Relaxed structures from a DFT study of gaseous SrBr; name: strontium monobromide

They can include metastable forms and fragments. An ion may have rearranged or come apart. Learned potentials proposed many of the starting structures.

The neutral form of SrBr (1 Br and 1 Sr atoms, doublet), relaxed in ωB97X-D3(BJ):
2
pbc="F F F"
Sr 1.116 -0.351 -0.67
Br -1.116 0.351 0.67

The cation of SrBr (1 Br and 1 Sr atoms, charge +1, singlet), relaxed in ωB97X-D3(BJ):
2
pbc="F F F"
Sr 1.063 -0.317 -0.666
Br -1.063 0.317 0.666

The anion of SrBr (1 Br and 1 Sr atoms, charge -1, singlet), relaxed in ωB97X-D3(BJ):
2
pbc="F F F"
Sr 1.165 -0.327 -0.7
Br -1.165 0.327 0.7
